Relaxed surfaces of Zr3Mg2N5 (C2/m)

Miller indices refer to the conventional cell with roughly a = 10.1 Å, b = 4.5 Å, c = 7.1 Å, beta = 135.0°. A slab's termination, or an adsorbate's site, needn't be the most stable one. Unless it was free, the lattice is the bulk crystal's, which may come from another functional.

A (201) slab (10 Mg, 25 N and 15 Zr atoms), relaxed in r2SCAN:
50
Lattice="4.4988 0 0 -2.2494 11.3853 0 0 0 24.0776" pbc="T T F"
N 0 4.619 7.52
N 2.249 6.82 7.508
Mg 2.249 0.098 7.559
Mg 0 2.23 7.599
N 2.249 2.341 7.613
N 0 9.049 7.55
Zr 2.249 9.187 7.588
N 2.249 11.317 7.585
Zr 2.249 4.472 7.661
Zr 0 6.798 7.66
N 2.249 4.513 9.748
N 0 6.842 9.731
N 2.249 9.106 9.712
Zr 0 0.023 9.819
N 2.249 0.003 9.819
Zr 2.249 2.207 9.798
Mg 0 4.523 9.778
Mg 2.249 6.807 9.79
Zr 0 9.174 9.84
N 0 2.271 9.854
N 0 4.548 12.039
Zr 2.249 4.548 12.039
Zr 0 6.79 11.975
N 2.249 6.824 12.007
N 0 9.08 12.015
Mg 2.249 9.115 12.007
N 0 0.017 12.062
Zr 0 2.307 12.103
N 2.249 2.273 12.07
Mg 0 11.367 12.071
N 0 6.826 14.224
Zr 2.249 11.308 14.238
N 0 2.255 14.347
Mg 2.249 2.29 14.288
Mg 0 4.574 14.3
N 2.249 4.584 14.33
Zr 2.249 6.89 14.279
Zr 0 9.074 14.259
N 2.249 9.094 14.259
N 0 11.376 14.366
Zr 0 2.299 16.418
Zr 2.249 4.625 16.417
N 0 0.048 16.528
N 2.249 6.756 16.465
Mg 0 6.867 16.478
Mg 2.249 8.999 16.519
N 0 9.165 16.492
Zr 0 11.295 16.489
N 2.249 2.277 16.57
N 0 4.478 16.557

A (40-3) slab (10 Mg, 25 N and 15 Zr atoms), relaxed in r2SCAN:
50
Lattice="4.4988 0 0 -2.2494 11.2303 0 0 0 24.1875" pbc="T T F"
N 0 2.237 7.516
N 2.249 4.53 7.544
N 0 6.68 7.499
N 2.249 -0.001 7.613
Zr 0 0.074 7.578
Mg 2.249 2.242 7.626
Zr 0 4.432 7.641
Zr 2.249 6.791 7.616
Mg 0 8.979 7.624
N 2.249 8.982 7.601
N 0 0.01 9.702
N 2.249 6.746 9.718
Zr 2.249 0.046 9.826
Mg 0 2.229 9.817
Zr 2.249 4.446 9.816
N 0 4.485 9.78
Mg 0 6.774 9.814
N 0 8.993 9.838
Zr 2.249 8.986 9.846
N 2.249 2.259 9.877
Zr 0 4.542 12.044
Mg 2.249 6.718 12.025
N 2.249 0.017 12.077
Zr 2.249 2.219 12.143
N 0 2.262 12.094
N 2.249 4.499 12.094
N 0 6.744 12.111
Zr 0 8.996 12.094
N 2.249 8.996 12.094
Mg 0 0.043 12.163
N 0 4.503 14.31
N 0 8.999 14.349
Zr 2.249 9.006 14.342
Zr 0 2.315 14.371
N 2.249 2.276 14.407
Mg 2.249 4.532 14.37
Zr 0 6.715 14.362
Mg 0 11.217 14.373
N 0 0.015 14.47
N 2.249 6.751 14.485
Zr 2.249 2.329 16.546
N 0 2.231 16.643
Mg 0 4.519 16.562
Zr 2.249 6.687 16.609
N 0 6.762 16.574
Mg 0 9.012 16.564
N 2.249 9.01 16.586
Zr 2.249 11.201 16.571
N 2.249 0.081 16.688
N 2.249 4.524 16.671

A (010) slab (8 Mg, 20 N and 12 Zr atoms), relaxed in r2SCAN:
40
Lattice="7.1071 0 0 -0.0446 7.1962 0 0 0 21.7483" pbc="T T F"
N 2.142 0.667 7.466
N 6.348 2.105 7.532
N 3.531 3.598 7.534
N 0.714 5.092 7.532
N 4.921 6.529 7.466
Zr 0 0 7.579
Zr 4.223 1.47 7.584
Mg 1.386 2.878 7.552
Mg 5.677 4.318 7.552
Zr 2.84 5.726 7.584
N 0 0 9.685
Mg 2.131 0.753 9.739
N 4.265 1.456 9.695
N 2.797 5.74 9.695
Mg 4.931 6.443 9.739
Zr 6.444 2.173 9.765
N 1.388 2.91 9.789
Zr 3.531 3.598 9.775
N 5.674 4.286 9.789
Zr 0.619 5.023 9.765
Zr 0 0 11.973
N 2.143 0.688 11.96
Zr 4.195 1.425 11.983
Mg 1.4 2.845 12.009
Mg 5.663 4.351 12.009
Zr 2.868 5.771 11.983
N 4.92 6.508 11.96
N 6.373 2.142 12.053
N 3.531 3.598 12.063
N 0.689 5.054 12.053
N 0 0 14.214
Mg 2.145 0.72 14.196
N 4.29 1.493 14.216
Zr 6.416 2.128 14.164
Zr 3.531 3.598 14.169
Zr 0.647 5.068 14.164
N 2.773 5.703 14.216
Mg 4.917 6.476 14.196
N 1.39 2.931 14.282
N 5.673 4.265 14.282

A (010) slab with H added as an adsorbate (1 H, 8 Mg, 20 N and 12 Zr atoms), relaxed in r2SCAN with the first 20 atoms held:
41
Lattice="7.1071 0 0 -0.0446 7.1962 0 0 0 21.7483" pbc="T T F"
N 2.142 0.667 6.216
N 4.921 6.529 6.216
Zr 0 0 6.329
Zr 4.223 1.47 6.334
N 6.348 2.105 6.282
Mg 1.386 2.878 6.302
N 3.531 3.598 6.284
Mg 5.677 4.318 6.302
N 0.714 5.092 6.282
Zr 2.84 5.726 6.334
N 0 0 8.435
N 4.265 1.456 8.445
N 2.797 5.74 8.445
Mg 2.131 0.753 8.489
Zr 6.444 2.173 8.515
N 1.388 2.91 8.539
Zr 3.531 3.598 8.525
N 5.674 4.286 8.539
Zr 0.619 5.023 8.515
Mg 4.931 6.443 8.489
N 2.145 0.682 10.713
N 6.364 2.086 10.72
Zr 2.876 5.773 10.735
N 4.921 6.51 10.719
Zr 7.096 0.037 10.79
Zr 4.225 1.437 10.763
Mg 1.371 2.818 10.783
N 3.538 3.593 10.819
Mg 5.677 4.31 10.779
N 0.68 5.069 10.802
Zr 3.527 3.586 12.926
Zr 0.652 5.037 12.926
N -0.038 7.163 12.926
Mg 2.156 0.707 12.968
N 4.277 1.482 12.952
N 1.381 2.927 13.009
N 5.688 4.228 13.025
N 2.775 5.684 12.962
Mg 4.907 6.471 12.969
Zr 6.405 2.131 13.251
H 6.393 1.973 15.156

A (201) slab (8 Mg, 20 N and 12 Zr atoms), relaxed in r2SCAN:
40
Lattice="4.4988 0 0 -2.2494 11.3853 0 0 0 21.8315" pbc="T T F"
N 0 4.631 7.504
N 2.249 6.828 7.514
Mg 2.249 0.071 7.557
Mg 0 2.219 7.577
N 2.249 2.339 7.585
Zr 2.249 4.489 7.635
N 0 9.057 7.561
Zr 2.249 9.175 7.624
N 2.249 11.316 7.603
Zr 0 6.808 7.668
N 2.249 4.522 9.713
N 0 6.846 9.745
Zr 0 0.013 9.805
N 2.249 0 9.833
Zr 2.249 2.206 9.751
N 0 2.258 9.834
Mg 0 4.531 9.754
Mg 2.249 6.811 9.804
N 2.249 9.096 9.777
Zr 0 9.17 9.836
N 2.249 2.29 11.998
N 0 4.549 11.998
Zr 2.249 4.535 12.026
Zr 0 6.763 11.995
Mg 2.249 9.122 12.028
N 0 0.026 12.119
Mg 2.249 0.017 12.078
Zr 0 2.342 12.081
N 2.249 6.838 12.055
N 0 9.087 12.087
Zr 0 0.06 14.197
N 0 2.21 14.247
N 2.249 4.618 14.228
Zr 2.249 6.759 14.207
Zr 0 9.125 14.163
Mg 2.249 2.329 14.254
Mg 0 4.478 14.274
N 0 6.877 14.271
N 2.249 9.105 14.317
N 0 11.303 14.327

A (201) slab with H added as an adsorbate (1 H, 16 Mg, 40 N and 24 Zr atoms), relaxed in r2SCAN with the first 40 atoms held:
81
Lattice="8.9977 0 0 -2.2494 11.3853 0 0 0 21.8315" pbc="T T F"
Mg 2.249 0.071 6.307
Mg 6.748 0.071 6.307
Mg 0 2.219 6.327
Mg 4.499 2.219 6.327
N 2.249 2.339 6.335
N 6.748 2.339 6.335
N 0 4.631 6.254
N 4.499 4.631 6.254
N 2.249 6.828 6.264
N 6.748 6.828 6.264
N 0 9.057 6.311
N 4.499 9.057 6.311
Zr 2.249 4.489 6.385
Zr 6.748 4.489 6.385
Zr 0 6.808 6.418
Zr 4.499 6.808 6.418
Zr 2.249 9.175 6.374
Zr 6.748 9.175 6.374
N 2.249 11.316 6.353
N 6.748 11.316 6.353
Zr 2.249 2.206 8.501
Zr 6.748 2.206 8.501
Mg 0 4.531 8.504
N 2.249 4.522 8.463
Mg 4.499 4.531 8.504
N 6.748 4.522 8.463
N 0 6.846 8.495
N 4.499 6.846 8.495
N 2.249 9.096 8.527
N 6.748 9.096 8.527
Zr 0 0.013 8.555
N 2.249 0 8.583
Zr 4.499 0.013 8.555
N 6.748 0 8.583
N 0 2.258 8.584
N 4.499 2.258 8.584
Mg 2.249 6.811 8.554
Mg 6.748 6.811 8.554
Zr 0 9.17 8.586
Zr 4.499 9.17 8.586
N 2.249 2.298 10.734
N 6.749 2.303 10.738
Zr 0.059 6.765 10.743
Zr 4.44 6.767 10.742
Mg 2.251 0.012 10.825
Mg 6.746 0.014 10.824
Zr 0.008 2.353 10.835
Zr 4.491 2.356 10.834
Zr 6.749 4.542 10.795
N 0.001 4.554 10.754
Zr 2.249 4.559 10.831
N 4.498 4.556 10.753
N 2.249 6.831 10.772
N 0.001 9.08 10.832
Mg 2.249 9.086 10.79
N 4.498 9.079 10.832
Mg 6.748 9.111 10.782
N 0 0.025 10.866
N 4.499 0.035 10.858
N 6.749 6.837 10.852
Zr -0.001 0.045 12.941
Zr 4.499 0.047 12.935
Zr 0.018 9.123 12.913
Zr 4.48 9.122 12.913
N -0.002 2.2 12.986
N 4.501 2.203 12.984
Mg 2.249 2.308 13.011
Mg 6.748 2.309 13
Mg -0.011 4.473 13.044
Mg 4.51 4.475 13.044
N 2.249 4.608 12.977
N 6.749 4.625 12.963
Zr 6.748 6.787 12.956
N -0.001 6.88 12.982
N 4.5 6.878 12.982
N 2.249 9.117 13.035
N 6.748 9.097 13.066
N 0 11.302 13.066
N 4.498 11.301 13.066
Zr 2.25 6.73 13.256
H 2.252 6.82 15.18

A (40-3) slab (8 Mg, 20 N and 12 Zr atoms), relaxed in r2SCAN:
40
Lattice="4.4988 0 0 -2.2494 11.2303 0 0 0 21.9104" pbc="T T F"
N 0 2.237 7.516
N 2.249 4.532 7.537
N 0 6.684 7.51
Zr 0 0.051 7.567
Mg 2.249 2.243 7.607
Zr 0 4.438 7.638
Zr 2.249 6.791 7.625
Mg 0 8.969 7.625
N 2.249 8.98 7.603
N 0 11.222 7.596
N 0 0.011 9.694
N 2.249 6.744 9.736
Zr 2.249 0.031 9.81
Mg 0 2.224 9.75
N 0 4.479 9.786
Zr 2.249 4.465 9.819
Mg 0 6.777 9.82
N 0 8.981 9.838
N 2.249 2.252 9.876
Zr 2.249 8.979 9.863
N 2.249 0.012 12.034
Zr 0 4.515 12.048
Zr 2.249 2.232 12.101
N 2.249 4.512 12.072
Mg 2.249 6.716 12.09
Zr 0 9.029 12.091
N 2.249 9.015 12.124
Mg 0 0.04 12.16
N 0 2.252 12.216
N 0 6.75 12.174
Mg 2.249 0.021 14.303
Zr 0 2.213 14.343
N 2.249 2.272 14.314
N 0 4.513 14.307
Mg 2.249 4.525 14.286
Zr 0 6.702 14.286
Zr 2.249 9.056 14.273
N 0 0.026 14.395
N 2.249 6.809 14.401
N 0 8.962 14.374

A (40-3) slab with H added as an adsorbate (1 H, 16 Mg, 40 N and 24 Zr atoms), relaxed in r2SCAN with the first 40 atoms held:
81
Lattice="8.9977 0 0 -2.2494 11.2303 0 0 0 21.9104" pbc="T T F"
Zr 0 0.051 6.317
Zr 4.499 0.051 6.317
N 0 2.237 6.266
N 4.499 2.237 6.266
N 2.249 4.532 6.287
N 6.748 4.532 6.287
N 0 6.684 6.26
N 4.499 6.684 6.26
N 0 11.222 6.346
N 4.499 11.222 6.346
Mg 2.249 2.243 6.357
Mg 6.748 2.243 6.357
Zr 0 4.438 6.388
Zr 4.499 4.438 6.388
Zr 2.249 6.791 6.375
Zr 6.748 6.791 6.375
Mg 0 8.969 6.375
N 2.249 8.98 6.353
Mg 4.499 8.969 6.375
N 6.748 8.98 6.353
N 0 0.011 8.444
N 4.499 0.011 8.444
Mg 0 2.224 8.5
Mg 4.499 2.224 8.5
N 0 4.479 8.536
N 4.499 4.479 8.536
N 2.249 6.744 8.486
N 6.748 6.744 8.486
Zr 2.249 0.031 8.56
Zr 6.748 0.031 8.56
N 2.249 2.252 8.626
N 6.748 2.252 8.626
Zr 2.249 4.465 8.569
Zr 6.748 4.465 8.569
Mg 0 6.777 8.57
Mg 4.499 6.777 8.57
N 0 8.981 8.588
Zr 2.249 8.979 8.613
N 4.499 8.981 8.588
Zr 6.748 8.979 8.613
N 2.244 0.008 10.774
N 6.755 0.007 10.777
Zr 0 4.487 10.81
N 2.247 4.48 10.822
Zr 4.499 4.506 10.783
N 6.751 4.481 10.822
Mg 2.245 6.712 10.849
Mg 6.753 6.712 10.85
Zr -0.001 9.026 10.84
Zr 4.501 9.03 10.839
Mg 0 0.068 10.932
Mg 4.499 0.051 10.91
Zr 2.195 2.221 10.876
Zr 6.804 2.219 10.875
N 0.001 2.264 10.865
N 0 6.744 10.925
N 4.499 6.733 10.925
N 2.25 9.01 10.869
N 6.748 9.008 10.868
N 4.499 2.254 10.967
N 0 4.543 13.022
N 4.5 4.507 13.05
Zr 0 6.686 13.044
Zr 4.499 6.693 13.041
Zr 2.249 9.057 13.017
Zr 6.749 9.057 13.018
N 0 0.029 13.127
Mg 2.255 0.015 13.075
N 4.5 0.02 13.13
Mg 6.743 0.015 13.076
Zr 4.502 2.215 13.088
N 2.251 2.254 13.052
N 6.743 2.254 13.051
Mg 2.242 4.512 13.051
Mg 6.756 4.509 13.05
N 2.253 6.81 13.138
N 6.745 6.814 13.137
N -0.001 8.959 13.113
N 4.5 8.952 13.116
Zr 0.003 2.182 13.376
H -0.005 2.391 15.282

A (40-3) slab with H added as an adsorbate (1 H, 16 Mg, 40 N and 24 Zr atoms), relaxed in r2SCAN with the first 40 atoms held:
81
Lattice="8.9977 0 0 -2.2494 11.2303 0 0 0 21.9104" pbc="T T F"
Zr 0 0.051 6.317
Zr 4.499 0.051 6.317
N 0 2.237 6.266
N 4.499 2.237 6.266
N 2.249 4.532 6.287
N 6.748 4.532 6.287
N 0 6.684 6.26
N 4.499 6.684 6.26
N 0 11.222 6.346
N 4.499 11.222 6.346
Mg 2.249 2.243 6.357
Mg 6.748 2.243 6.357
Zr 0 4.438 6.388
Zr 4.499 4.438 6.388
Zr 2.249 6.791 6.375
Zr 6.748 6.791 6.375
Mg 0 8.969 6.375
N 2.249 8.98 6.353
Mg 4.499 8.969 6.375
N 6.748 8.98 6.353
N 0 0.011 8.444
N 4.499 0.011 8.444
Mg 0 2.224 8.5
Mg 4.499 2.224 8.5
N 0 4.479 8.536
N 4.499 4.479 8.536
N 2.249 6.744 8.486
N 6.748 6.744 8.486
Zr 2.249 0.031 8.56
Zr 6.748 0.031 8.56
N 2.249 2.252 8.626
N 6.748 2.252 8.626
Zr 2.249 4.465 8.569
Zr 6.748 4.465 8.569
Mg 0 6.777 8.57
Mg 4.499 6.777 8.57
N 0 8.981 8.588
Zr 2.249 8.979 8.613
N 4.499 8.981 8.588
Zr 6.748 8.979 8.613
N 2.251 0.018 10.778
N 6.747 0.024 10.762
Zr 0.001 4.532 10.784
N 2.252 4.5 10.826
N 6.745 4.499 10.82
Zr 4.498 4.614 10.826
N 4.499 6.751 10.823
Zr 0 9.026 10.84
Mg 4.511 0.03 10.916
Mg 8.985 0.032 10.912
Zr 2.259 2.227 10.854
Zr 6.738 2.222 10.858
N 0 6.743 10.922
Mg 2.279 6.722 10.873
Mg 6.718 6.723 10.872
Zr 4.499 8.932 10.853
N 2.25 9.01 10.872
N 6.747 9.01 10.871
N 0.001 2.262 10.963
N 4.499 2.26 10.973
Mg 6.748 0.008 13.045
N 6.747 2.273 13.048
Mg 2.247 4.534 13.044
N 4.498 4.521 13.045
Mg 6.75 4.534 13.04
Zr -0.001 6.702 13.046
Zr 2.25 9.041 13.026
Zr 6.747 9.045 13.024
N -0.004 0.028 13.134
Mg 2.25 0.015 13.06
N 4.503 0.032 13.137
Zr 0.001 2.219 13.091
Zr 4.498 2.22 13.096
N 2.25 2.27 13.054
N 0.001 4.51 13.051
N 2.24 6.817 13.132
N 6.754 6.815 13.132
N 4.499 8.943 13.103
N 0 8.953 13.117
Zr 4.502 6.698 13.397
H 4.493 6.694 15.319
